Relaxed structures from a DFT study of interstitial K in GeSi3 (P-4m2)

They can include metastable forms and reference structures, such as a clean host or a free molecule. Learned potentials proposed many of the starting structures, and made any amorphous part.

A periodic cell (Ge12KSi36, charge +1), relaxed in r2SCAN:
49
Lattice="-3.8855 -7.7711 -5.4926 3.8855 -7.7711 5.4926 -7.7711 3.8855 5.4926" pbc="T T T"
Si -5.958 -5.838 -2.656
Si -1.945 -5.822 -2.645
Si -1.977 -11.649 -1.436
Si -5.835 -7.798 -1.376
Si -1.934 -7.783 -1.376
Si -5.806 -3.868 -1.392
Si -1.921 -3.861 -1.378
Ge -0.082 -11.591 -0.003
Ge -7.763 -7.778 0.028
Ge -3.883 -7.766 0.006
Ge 0.002 -7.768 0.021
Ge -7.718 -3.933 0.011
Ge -3.861 -3.867 0.003
Ge -0.073 -0.069 0.001
Si -3.876 -9.718 1.374
Si -0.026 -9.695 1.418
Si -7.771 -5.843 1.405
Si -3.844 -5.812 1.374
Si 0.01 -5.826 1.399
Si 0.004 -1.966 1.419
Si -3.844 -1.941 1.405
Si -0.174 -13.604 1.525
Si -7.609 -1.931 1.534
Si -5.839 -9.719 2.646
Si 1.93 -9.732 2.732
Si -9.709 -5.811 2.745
Si -1.925 -5.816 2.74
Si -5.803 -5.704 2.662
Si -1.964 -9.705 2.759
Si 1.938 -5.835 2.75
Si -5.702 -1.94 2.842
Si -1.926 -1.949 2.763
Si -5.834 -11.819 3.962
Si -5.831 -7.611 3.953
Si -1.913 -7.754 4.068
Si 1.919 -7.795 4.056
Si -5.82 -3.884 4.126
Si -1.948 -3.89 4.086
Si -5.81 0 4.125
K -5.837 -9.707 5.484
Ge 0.012 -7.791 5.479
Ge -3.822 -7.712 5.479
Ge -3.874 -3.894 5.499
Ge -0.01 -3.886 5.481
Ge -7.755 -0.001 5.511
Si -0.012 -5.844 6.848
Si -3.911 -5.818 6.884
Si -3.918 -1.956 6.874
Si -1.954 -5.948 8.156

A periodic cell (Ge12KSi36, charge -1), relaxed in r2SCAN:
49
Lattice="-3.8855 -7.7711 -5.4926 3.8855 -7.7711 5.4926 -7.7711 3.8855 5.4926" pbc="T T T"
Si -5.959 -5.857 -2.64
Si -1.942 -5.827 -2.632
Si -1.965 -11.672 -1.428
Si -5.858 -7.821 -1.364
Si -1.931 -7.796 -1.385
Si -5.788 -3.895 -1.4
Si -1.921 -3.881 -1.367
Ge -0.088 -11.606 0.041
Ge -3.878 -7.79 0.019
Ge 0.019 -7.783 0.033
Ge -7.685 -3.945 0.019
Ge -3.853 -3.892 0.021
Ge 0.013 -3.908 0.038
Ge -0.036 -0.102 0.036
Si -3.873 -9.752 1.379
Si -0.021 -9.716 1.442
Si -7.77 -5.859 1.416
Si -3.856 -5.835 1.392
Si 0.012 -5.836 1.425
Si -3.855 -1.967 1.413
Si -0.005 -2.005 1.45
Si -0.185 -13.598 1.559
Si -7.636 -1.915 1.558
Si -5.82 -9.772 2.627
Si -1.924 -5.834 2.748
Si -5.804 -5.731 2.683
Si 1.94 -9.752 2.754
Si -1.958 -9.73 2.762
Si 1.953 -5.855 2.771
Si -9.7 -5.833 2.756
Si -5.713 -1.966 2.841
Si -1.931 -1.977 2.772
Si -5.783 -11.842 3.913
Si -5.85 -7.648 3.944
Si -1.936 -7.781 4.064
Si 1.937 -7.82 4.083
Si -5.797 -3.907 4.126
Si -1.937 -3.911 4.084
Si -5.832 -0.033 4.113
K -5.856 -9.746 5.479
Ge 0.011 -7.807 5.486
Ge -3.839 -7.722 5.485
Ge -3.851 -3.919 5.522
Ge 0.004 -3.918 5.488
Ge -3.904 -0.023 5.537
Si -3.916 -5.853 6.903
Si -0.021 -5.865 6.873
Si -3.917 -1.976 6.88
Si -1.956 -5.971 8.161

A periodic cell (Ge12KSi36, atomic moments summing to 0.2 μB), relaxed in r2SCAN:
49
Lattice="-3.8855 -7.7711 -5.4926 3.8855 -7.7711 5.4926 -7.7711 3.8855 5.4926" pbc="T T T"
Si -5.961 -5.837 -2.653
Si -1.944 -5.819 -2.648
Si -1.965 -11.648 -1.437
Si -5.839 -7.797 -1.38
Si -1.937 -7.781 -1.392
Si -5.804 -3.867 -1.398
Si -1.92 -3.862 -1.383
Ge -0.072 -11.595 0.014
Ge -7.763 -7.777 0.035
Ge -3.878 -7.765 0.005
Ge 0 -7.767 0.022
Ge -7.715 -3.926 0.011
Ge -3.855 -3.87 0.007
Ge -0.064 -0.07 0.017
Si -3.875 -9.716 1.374
Si -0.031 -9.694 1.426
Si -7.774 -5.839 1.407
Si -3.85 -5.816 1.381
Si 0.011 -5.826 1.407
Si -0.004 -1.968 1.431
Si -3.851 -1.94 1.407
Si -0.18 -13.608 1.543
Si -7.626 -1.923 1.546
Si -5.828 -9.721 2.629
Si 1.93 -9.733 2.734
Si -9.707 -5.813 2.742
Si -1.922 -5.813 2.737
Si -5.803 -5.704 2.662
Si -1.965 -9.704 2.757
Si 1.944 -5.837 2.755
Si -1.929 -1.95 2.761
Si -5.706 -1.938 2.839
Si -5.83 -11.811 3.94
Si -5.827 -7.619 3.932
Si -1.919 -7.753 4.057
Si 1.924 -7.798 4.062
Si -5.82 -3.883 4.121
Si -1.946 -3.889 4.082
Si -5.81 0.001 4.117
K -5.847 -9.709 5.475
Ge 0.012 -7.788 5.479
Ge -3.823 -7.715 5.474
Ge -3.869 -3.898 5.505
Ge 0.001 -3.887 5.482
Ge -7.751 -0.001 5.515
Si -3.919 -5.825 6.889
Si -0.019 -5.844 6.856
Si -3.92 -1.958 6.877
Si -1.958 -5.948 8.153

A periodic cell (Ge12KSi36, charge +1), relaxed in r2SCAN:
49
Lattice="-3.8855 -7.7711 -5.4926 3.8855 -7.7711 5.4926 -7.7711 3.8855 5.4926" pbc="T T T"
Si -2.122 -9.719 -2.899
Si -1.967 -5.813 -2.764
Si -5.888 -5.844 -2.736
Si -2.032 -11.714 -1.407
Si -5.879 -7.786 -1.424
Si -2.025 -7.719 -1.431
Si -5.855 -3.888 -1.428
Si -1.972 -3.877 -1.445
Ge -7.804 -3.865 -0.051
Ge -0.041 -3.883 -0.05
Ge -3.936 -7.78 -0.028
Ge -3.903 -3.859 -0.048
Ge -0.021 -11.832 0.123
Ge -0.02 -7.589 0.114
Si -7.791 -5.834 1.262
Si -3.788 -5.814 1.302
Si -0.143 -1.944 1.293
Si -3.893 -9.718 1.368
Si -7.804 -1.953 1.377
Si -3.93 -1.933 1.36
Si -0.045 -13.726 1.469
Si -0.013 -9.705 1.485
Si -0.011 -5.702 1.471
Si -5.681 -5.82 2.607
Si -5.83 -9.737 2.71
Si 1.941 -5.835 2.743
Si -5.859 -1.91 2.703
Si -2.011 -1.94 2.719
Si -1.979 -9.709 2.752
Si -1.954 -5.808 2.772
Si -5.855 -11.66 4.051
Si -5.768 -7.842 4.069
Si -1.954 -7.768 4.08
Si 1.913 -7.761 4.067
K -7.784 -5.833 4.116
Si -1.982 -3.861 4.081
Si -5.779 -3.803 4.064
Si -5.871 0.005 4.051
Ge -3.934 -0.031 5.443
Ge -3.874 -7.77 5.501
Ge -0.016 -7.76 5.474
Ge -3.889 -3.858 5.503
Ge -0.058 -3.899 5.494
Si -3.907 -5.816 6.87
Si -0.038 -5.836 6.883
Si -3.902 -1.925 6.889
Si -5.82 -5.815 8.243
Si -1.977 -5.828 8.219
Ge -3.915 -3.887 10.935

A periodic cell (Ge24KSi72, atomic moments summing to 0.2 μB), relaxed in r2SCAN:
97
Lattice="7.7711 0 -10.9852 3.8855 11.6566 -5.4926 7.7711 3.8855 10.9852" pbc="T T T"
Si 9.711 7.808 -12.393
Si 9.697 11.642 -12.371
Si 13.593 11.634 -12.357
Ge 11.655 7.78 -10.997
Ge 11.643 11.654 -10.976
Si 7.76 5.867 -9.561
Si 11.668 5.869 -9.561
Si 7.79 9.702 -9.602
Si 11.657 9.716 -9.582
Si 15.534 13.598 -9.585
Si 7.599 1.948 -9.444
Si 9.721 9.695 -8.251
Si 9.715 5.821 -8.243
Si 13.598 9.713 -8.246
Si 9.714 1.937 -8.129
Si 5.828 11.49 -7.037
Si 5.813 3.905 -6.876
Si 9.715 3.91 -6.862
Si 5.833 7.741 -6.902
Si 9.714 7.768 -6.903
Si 13.597 7.785 -6.9
Si 9.744 11.645 -6.921
Si 13.6 11.666 -6.916
Ge 7.76 3.884 -5.485
Ge 11.666 3.891 -5.48
Ge 7.776 7.754 -5.504
Ge 11.656 7.771 -5.501
Ge 7.845 11.576 -5.497
Ge 11.67 11.656 -5.506
Ge 15.536 11.674 -5.522
Ge 19.35 15.463 -5.498
Si 3.908 1.947 -4.12
Si 7.766 1.949 -4.085
Si 7.775 5.832 -4.086
Si 11.659 5.842 -4.08
Si 3.909 5.854 -4.114
Si 3.878 9.683 -4.072
Si 7.785 9.679 -4.072
Si 11.65 9.722 -4.099
Si 15.518 9.745 -4.119
Si 11.698 13.604 -4.098
Si 15.548 13.605 -4.092
Si 9.708 1.943 -2.755
Si 5.836 5.841 -2.757
Si 5.831 9.713 -2.752
Si 13.588 9.718 -2.768
Si 17.486 9.841 -2.847
Si 13.62 13.596 -2.751
Si 5.825 1.94 -2.749
Si 9.715 5.825 -2.746
Si 13.599 5.831 -2.745
Si 9.723 9.697 -2.744
Si 9.843 13.594 -2.661
Si 17.479 13.61 -2.749
Si 1.945 4.065 -1.543
Si 5.861 3.903 -1.429
Si 9.71 3.887 -1.411
Si 13.564 3.878 -1.426
Si 5.823 7.779 -1.41
Si 9.705 7.767 -1.402
Si 13.561 7.791 -1.424
Si 9.72 11.628 -1.388
Si 13.596 11.655 -1.42
K 1.941 1.948 -0.001
Ge 7.779 3.889 -0.006
Ge 11.642 3.883 -0.008
Ge 3.961 3.963 -0.006
Ge 7.761 7.771 -0.008
Ge 11.64 7.768 -0.002
Ge 15.465 7.85 -0.008
Ge 7.773 11.644 0.006
Ge 11.661 11.625 -0.009
Ge 15.542 11.652 -0.026
Ge 15.529 15.526 -0.004
Si 7.756 5.836 1.402
Si 11.608 5.83 1.4
Si 7.771 9.71 1.411
Si 11.652 9.707 1.415
Si 11.627 13.581 1.375
Si 4.056 1.945 1.54
Si 13.595 13.471 2.647
Si 9.685 5.828 2.745
Si 9.71 9.707 2.744
Si 13.59 9.694 2.745
Si 9.702 13.587 2.732
Si 5.833 5.838 2.753
Si 13.466 5.825 2.831
Si 5.84 3.911 4.109
Si 9.71 3.888 4.077
Si 9.707 7.777 4.083
Si 9.713 11.657 4.076
Ge 7.779 3.885 5.493
Ge 7.765 7.785 5.479
Ge 11.643 7.785 5.489
Ge 11.663 11.659 5.461
Si 7.75 5.843 6.874
Si 9.718 5.83 8.127

A periodic cell (Ge24KSi72, charge +1), relaxed in r2SCAN:
97
Lattice="7.7711 0 -10.9852 3.8855 11.6566 -5.4926 7.7711 3.8855 10.9852" pbc="T T T"
Si 9.719 7.805 -12.386
Si 9.7 11.64 -12.364
Si 13.596 11.634 -12.353
Ge 11.662 7.79 -10.991
Ge 11.645 11.656 -10.972
Si 7.757 5.862 -9.567
Si 11.665 5.872 -9.564
Si 7.789 9.697 -9.609
Si 11.656 9.716 -9.581
Si 15.532 13.595 -9.587
Si 7.592 1.945 -9.456
Si 5.82 5.811 -8.23
Si 9.71 5.823 -8.239
Si 9.718 9.699 -8.248
Si 13.598 9.719 -8.243
Si 9.712 1.945 -8.128
Si 5.828 11.484 -7.023
Si 5.815 3.899 -6.868
Si 9.712 3.908 -6.855
Si 5.831 7.737 -6.891
Si 9.718 7.764 -6.9
Si 13.592 7.784 -6.896
Si 9.751 11.643 -6.918
Si 13.597 11.666 -6.913
Ge 7.76 3.886 -5.476
Ge 11.665 3.893 -5.474
Ge 7.779 7.751 -5.501
Ge 11.655 7.768 -5.493
Ge 7.851 11.576 -5.492
Ge 11.672 11.658 -5.497
Ge 15.531 11.671 -5.516
Ge 19.348 15.466 -5.495
Si 3.908 1.944 -4.124
Si 7.762 1.942 -4.085
Si 3.904 5.842 -4.113
Si 7.774 5.827 -4.087
Si 11.665 5.835 -4.079
Si 3.878 9.678 -4.077
Si 7.784 9.669 -4.077
Si 11.653 9.714 -4.102
Si 15.512 9.733 -4.125
Si 11.701 13.6 -4.099
Si 15.552 13.596 -4.095
Si 9.706 1.95 -2.753
Si 5.835 5.846 -2.755
Si 13.587 9.73 -2.759
Si 17.478 9.844 -2.842
Si 5.823 1.947 -2.742
Si 9.716 5.83 -2.747
Si 13.605 5.834 -2.739
Si 5.83 9.718 -2.75
Si 9.722 9.697 -2.745
Si 9.844 13.594 -2.658
Si 13.623 13.6 -2.747
Si 17.482 13.613 -2.745
Si 1.944 4.065 -1.53
Si 5.862 3.904 -1.42
Si 9.711 3.888 -1.408
Si 13.56 3.872 -1.423
Si 5.829 7.779 -1.406
Si 9.704 7.763 -1.398
Si 13.556 7.791 -1.42
Si 9.719 11.62 -1.384
Si 13.594 11.659 -1.406
K 1.942 1.945 0.001
Ge 7.782 3.891 0.002
Ge 11.64 3.88 0
Ge 3.962 3.968 0.005
Ge 7.763 7.774 0.001
Ge 11.636 7.772 0.005
Ge 15.462 7.851 -0.004
Ge 7.775 11.647 0.014
Ge 11.656 11.631 0
Ge 15.546 11.655 -0.022
Ge 15.529 15.529 0
Si 7.752 5.832 1.4
Si 11.607 5.824 1.393
Si 7.773 9.707 1.41
Si 11.657 9.704 1.412
Si 11.629 13.582 1.374
Si 4.06 1.941 1.531
Si 9.684 5.828 2.745
Si 9.713 9.711 2.747
Si 13.596 13.473 2.655
Si 9.7 13.586 2.734
Si 5.829 5.841 2.759
Si 13.463 5.828 2.832
Si 5.838 3.906 4.113
Si 9.71 3.885 4.083
Si 9.707 7.77 4.083
Si 9.709 11.653 4.082
Ge 7.779 3.889 5.495
Ge 7.765 7.783 5.478
Ge 11.641 7.784 5.492
Ge 11.658 11.655 5.472
Si 7.754 5.839 6.869
Si 9.718 5.834 8.135

A periodic cell (Ge12KSi36, charge +1), relaxed in r2SCAN:
49
Lattice="-3.8855 -7.7711 -5.4926 3.8855 -7.7711 5.4926 -7.7711 3.8855 5.4926" pbc="T T T"
K -3.899 -7.768 -2.753
Si -5.907 -5.764 -2.753
Si -1.942 -11.67 -1.414
Si -5.853 -3.867 -1.392
Si -1.971 -3.878 -1.427
Si -6.02 -7.773 -1.281
Si -1.765 -7.759 -1.276
Ge -3.875 -11.636 -0.006
Ge -7.793 -3.878 0.012
Ge -3.896 -3.905 -0.018
Ge -3.887 -7.763 0.103
Si -0.009 -13.429 1.261
Si -0.008 -2.118 1.268
Si -3.876 -9.728 1.428
Si 0.003 -9.721 1.436
Si -7.748 -5.809 1.416
Si -3.863 -5.801 1.429
Si 0.016 -5.827 1.436
Si -3.909 -1.972 1.372
Si -7.744 -1.928 1.384
Si -5.822 -9.711 2.748
Si -9.665 -5.871 2.749
Si -5.802 -5.813 2.747
Si -5.817 -1.962 2.732
Si -2.013 -2.008 2.745
Si -9.66 -1.89 2.725
Si -1.943 -9.711 2.766
Si -1.926 -5.829 2.763
Si 1.948 -5.838 2.768
Si -5.834 -0.013 4.038
Si -5.817 -11.662 4.057
Si -5.777 -7.758 4.055
Si -1.925 -7.769 4.085
Si 1.905 -7.787 4.06
Si -5.784 -3.885 4.089
Si -1.934 -3.906 4.099
Ge -7.743 -7.641 5.394
Ge -7.785 -0.131 5.396
Ge -3.862 -7.764 5.484
Ge 0 -7.781 5.502
Ge -3.862 -3.895 5.506
Ge -7.634 -3.887 5.595
Ge -4.026 -0.012 5.595
Si -3.891 -5.837 6.89
Si -0.032 -5.818 6.861
Si -3.891 -1.978 6.925
Si -5.822 -5.839 8.236
Si -1.951 -5.828 8.222
Ge -3.899 -3.893 10.879

A periodic cell (Ge12KSi36, charge +1), relaxed in HSE06:
49
Lattice="-3.8855 -7.7711 -5.4926 3.8855 -7.7711 5.4926 -7.7711 3.8855 5.4926" pbc="T T T"
Si -5.945 -5.838 -2.664
Si -1.941 -5.821 -2.639
Si -1.981 -11.65 -1.432
Si -5.838 -7.795 -1.375
Si -1.937 -7.785 -1.373
Si -5.802 -3.871 -1.393
Si -1.924 -3.858 -1.373
Ge -0.088 -11.582 -0.002
Ge -7.766 -7.779 0.026
Ge -3.886 -7.764 0.005
Ge 0.003 -7.762 0.017
Ge -7.709 -3.941 0.011
Ge -3.863 -3.87 0.006
Ge -0.079 -0.077 0.001
Si -3.874 -9.718 1.369
Si -0.022 -9.687 1.414
Si -7.768 -5.846 1.404
Si -3.85 -5.813 1.376
Si 0.01 -5.826 1.4
Si 0.003 -1.971 1.418
Si -3.847 -1.94 1.402
Si -0.166 -13.603 1.517
Si -7.612 -1.933 1.523
Si -5.838 -9.72 2.64
Si 1.933 -9.73 2.733
Si -9.709 -5.813 2.745
Si -1.927 -5.817 2.739
Si -5.806 -5.714 2.672
Si -1.961 -9.706 2.755
Si 1.94 -5.836 2.75
Si -5.71 -1.939 2.835
Si -1.928 -1.949 2.761
Si -5.832 -11.814 3.971
Si -5.832 -7.616 3.962
Si -1.912 -7.756 4.07
Si 1.914 -7.794 4.061
Si -5.82 -3.882 4.122
Si -1.949 -3.89 4.088
Si -5.81 -0.001 4.123
K -5.837 -9.708 5.486
Ge 0.009 -7.786 5.484
Ge -3.819 -7.704 5.479
Ge -3.877 -3.894 5.495
Ge -0.012 -3.889 5.482
Ge -7.755 -0.004 5.509
Si -3.906 -5.814 6.884
Si -0.013 -5.843 6.855
Si -3.917 -1.957 6.868
Si -1.954 -5.94 8.163

A periodic cell (Ge12KSi36, net moment 1 μB), relaxed in HSE06:
49
Lattice="-3.8855 -7.7711 -5.4926 3.8855 -7.7711 5.4926 -7.7711 3.8855 5.4926" pbc="T T T"
Si -5.951 -5.838 -2.661
Si -1.942 -5.817 -2.646
Si -1.968 -11.652 -1.43
Si -5.84 -7.793 -1.376
Si -1.939 -7.779 -1.387
Si -5.804 -3.871 -1.397
Si -1.921 -3.86 -1.379
Ge -0.076 -11.587 0.015
Ge -7.763 -7.778 0.034
Ge -3.881 -7.764 0.005
Ge 0 -7.764 0.017
Ge -7.712 -3.936 0.008
Ge -3.857 -3.87 0.007
Ge -0.073 -0.078 0.02
Si -3.871 -9.716 1.37
Si -0.026 -9.687 1.423
Si -7.773 -5.842 1.406
Si -3.856 -5.814 1.379
Si 0.01 -5.826 1.404
Si -0.001 -1.973 1.432
Si -3.852 -1.939 1.405
Si -0.173 -13.609 1.535
Si -7.629 -1.925 1.532
Si -5.825 -9.719 2.625
Si 1.935 -9.73 2.735
Si -9.705 -5.815 2.748
Si -1.927 -5.815 2.736
Si -5.806 -5.713 2.668
Si -1.96 -9.704 2.756
Si 1.945 -5.838 2.752
Si -5.716 -1.937 2.831
Si -1.93 -1.949 2.763
Si -5.832 -11.807 3.947
Si -5.824 -7.622 3.939
Si -1.917 -7.754 4.062
Si 1.92 -7.796 4.068
Si -5.822 -3.88 4.118
Si -1.951 -3.89 4.084
Si -5.807 -0.001 4.119
K -5.849 -9.71 5.475
Ge 0.01 -7.786 5.483
Ge -3.821 -7.706 5.475
Ge -3.876 -3.898 5.501
Ge -0.005 -3.888 5.481
Ge -7.751 -0.002 5.513
Si -3.911 -5.821 6.889
Si -0.017 -5.843 6.856
Si -3.917 -1.959 6.872
Si -1.953 -5.942 8.16

A periodic cell (Ge12KSi36, charge -1), relaxed in HSE06:
49
Lattice="-3.8855 -7.7711 -5.4926 3.8855 -7.7711 5.4926 -7.7711 3.8855 5.4926" pbc="T T T"
Si -5.962 -5.853 -2.647
Si -1.944 -5.83 -2.64
Si -1.971 -11.669 -1.435
Si -5.859 -7.82 -1.373
Si -1.926 -7.792 -1.38
Si -5.782 -3.898 -1.394
Si -1.922 -3.883 -1.375
Ge -0.1 -11.61 0.04
Ge -3.88 -7.792 0.011
Ge 0.022 -7.783 0.04
Ge -7.678 -3.938 0.026
Ge -3.846 -3.891 0.023
Ge 0.005 -3.906 0.037
Ge -0.029 -0.103 0.037
Si -3.864 -9.747 1.382
Si -0.026 -9.72 1.442
Si -7.771 -5.863 1.409
Si -3.861 -5.839 1.385
Si 0.015 -5.832 1.425
Si -3.854 -1.968 1.417
Si -0.004 -2.007 1.452
Si -0.183 -13.601 1.554
Si -7.634 -1.908 1.558
Si -5.813 -9.778 2.628
Si -1.929 -5.828 2.74
Si -5.808 -5.731 2.681
Si -1.956 -9.729 2.774
Si 1.935 -9.749 2.753
Si 1.958 -5.86 2.769
Si -9.699 -5.826 2.755
Si -5.713 -1.973 2.849
Si -1.931 -1.988 2.776
Si -5.769 -11.837 3.926
Si -5.864 -7.653 3.944
Si -1.941 -7.769 4.065
Si 1.942 -7.821 4.09
Si -5.791 -3.914 4.139
Si -1.929 -3.918 4.095
Si -5.843 -0.029 4.11
K -5.856 -9.743 5.479
Ge 0.009 -7.815 5.482
Ge -3.851 -7.723 5.477
Ge -3.843 -3.918 5.53
Ge 0.009 -3.913 5.497
Ge -3.907 -0.025 5.524
Si -3.921 -5.858 6.901
Si -0.025 -5.869 6.865
Si -3.911 -1.97 6.88
Si -1.958 -5.962 8.159

A periodic cell (Ge12KSi36, charge +1), relaxed in DD-RSH-CAM:
49
Lattice="-3.8855 -7.7711 -5.4926 3.8855 -7.7711 5.4926 -7.7711 3.8855 5.4926" pbc="T T T"
Si -5.958 -5.838 -2.656
Si -1.945 -5.822 -2.645
Si -1.977 -11.649 -1.436
Si -5.835 -7.798 -1.376
Si -1.934 -7.783 -1.376
Si -5.806 -3.868 -1.392
Si -1.921 -3.861 -1.378
Ge -0.082 -11.591 -0.003
Ge -7.763 -7.778 0.028
Ge -3.883 -7.766 0.006
Ge 0.002 -7.768 0.021
Ge -7.718 -3.933 0.011
Ge -3.861 -3.867 0.003
Ge -0.073 -0.069 0.001
Si -3.876 -9.718 1.374
Si -0.026 -9.695 1.418
Si -7.771 -5.843 1.405
Si -3.844 -5.812 1.374
Si 0.01 -5.826 1.399
Si 0.004 -1.966 1.419
Si -3.844 -1.941 1.405
Si -0.174 -13.604 1.525
Si -7.609 -1.931 1.534
Si -5.839 -9.719 2.646
Si 1.93 -9.732 2.732
Si -9.709 -5.811 2.745
Si -1.925 -5.816 2.74
Si -5.803 -5.704 2.662
Si -1.964 -9.705 2.759
Si 1.938 -5.835 2.75
Si -5.702 -1.94 2.842
Si -1.926 -1.949 2.763
Si -5.834 -11.819 3.962
Si -5.831 -7.611 3.953
Si -1.913 -7.754 4.068
Si 1.919 -7.795 4.056
Si -5.82 -3.884 4.126
Si -1.948 -3.89 4.086
Si -5.81 0 4.125
K -5.837 -9.707 5.484
Ge 0.012 -7.791 5.479
Ge -3.822 -7.712 5.479
Ge -3.874 -3.894 5.499
Ge -0.01 -3.886 5.481
Ge -7.755 -0.001 5.511
Si -0.012 -5.844 6.848
Si -3.911 -5.818 6.884
Si -3.918 -1.956 6.874
Si -1.954 -5.948 8.156

A periodic cell (Ge12KSi36, net moment 1 μB), relaxed in DD-RSH-CAM:
49
Lattice="-3.8855 -7.7711 -5.4926 3.8855 -7.7711 5.4926 -7.7711 3.8855 5.4926" pbc="T T T"
Si -5.961 -5.837 -2.653
Si -1.944 -5.819 -2.648
Si -1.965 -11.648 -1.437
Si -5.839 -7.797 -1.38
Si -1.937 -7.781 -1.392
Si -5.804 -3.867 -1.398
Si -1.92 -3.862 -1.383
Ge -0.072 -11.595 0.014
Ge -7.763 -7.777 0.035
Ge -3.878 -7.765 0.005
Ge 0 -7.767 0.022
Ge -7.715 -3.926 0.011
Ge -3.855 -3.87 0.007
Ge -0.064 -0.07 0.017
Si -3.875 -9.716 1.374
Si -0.031 -9.694 1.426
Si -7.774 -5.839 1.407
Si -3.85 -5.816 1.381
Si 0.011 -5.826 1.407
Si -0.004 -1.968 1.431
Si -3.851 -1.94 1.407
Si -0.18 -13.608 1.543
Si -7.626 -1.923 1.546
Si -5.828 -9.721 2.629
Si 1.93 -9.733 2.734
Si -9.707 -5.813 2.742
Si -1.922 -5.813 2.737
Si -5.803 -5.704 2.662
Si -1.965 -9.704 2.757
Si 1.944 -5.837 2.755
Si -1.929 -1.95 2.761
Si -5.706 -1.938 2.839
Si -5.83 -11.811 3.94
Si -5.827 -7.619 3.932
Si -1.919 -7.753 4.057
Si 1.924 -7.798 4.062
Si -5.82 -3.883 4.121
Si -1.946 -3.889 4.082
Si -5.81 0.001 4.117
K -5.847 -9.709 5.475
Ge 0.012 -7.788 5.479
Ge -3.823 -7.715 5.474
Ge -3.869 -3.898 5.505
Ge 0.001 -3.887 5.482
Ge -7.751 -0.001 5.515
Si -3.919 -5.825 6.889
Si -0.019 -5.844 6.856
Si -3.92 -1.958 6.877
Si -1.958 -5.948 8.153

A periodic cell (Ge12KSi36, charge -1), relaxed in DD-RSH-CAM:
49
Lattice="-3.8855 -7.7711 -5.4926 3.8855 -7.7711 5.4926 -7.7711 3.8855 5.4926" pbc="T T T"
Si -5.964 -5.852 -2.645
Si -1.944 -5.832 -2.643
Si -1.976 -11.669 -1.443
Si -5.862 -7.822 -1.378
Si -1.924 -7.791 -1.38
Si -5.777 -3.898 -1.397
Si -1.922 -3.885 -1.382
Ge -0.107 -11.606 0.036
Ge -3.883 -7.794 0.011
Ge 0.026 -7.783 0.041
Ge -7.674 -3.938 0.03
Ge -3.843 -3.889 0.024
Ge 0.001 -3.906 0.037
Ge -0.025 -0.106 0.036
Si -3.864 -9.748 1.389
Si -0.024 -9.72 1.445
Si -7.77 -5.865 1.41
Si -3.862 -5.839 1.386
Si 0.014 -5.83 1.428
Si -3.852 -1.967 1.421
Si 0 -2.01 1.456
Si -0.186 -13.598 1.551
Si -7.63 -1.903 1.557
Si -5.816 -9.784 2.635
Si -1.93 -5.826 2.739
Si -5.809 -5.728 2.682
Si -1.953 -9.729 2.777
Si 1.935 -9.748 2.755
Si 1.956 -5.86 2.771
Si -9.696 -5.822 2.757
Si -1.929 -1.99 2.776
Si -5.71 -1.976 2.852
Si -5.765 -11.843 3.928
Si -5.87 -7.65 3.941
Si -1.945 -7.768 4.06
Si 1.943 -7.821 4.085
Si -5.786 -3.916 4.139
Si -1.925 -3.919 4.09
Si -5.849 -0.031 4.102
K -5.855 -9.741 5.48
Ge 0.007 -7.817 5.48
Ge -3.856 -7.718 5.476
Ge -3.836 -3.916 5.533
Ge 0.009 -3.912 5.5
Ge -3.914 -0.026 5.521
Si -3.922 -5.857 6.904
Si -0.025 -5.87 6.866
Si -3.911 -1.968 6.885
Si -1.959 -5.962 8.159
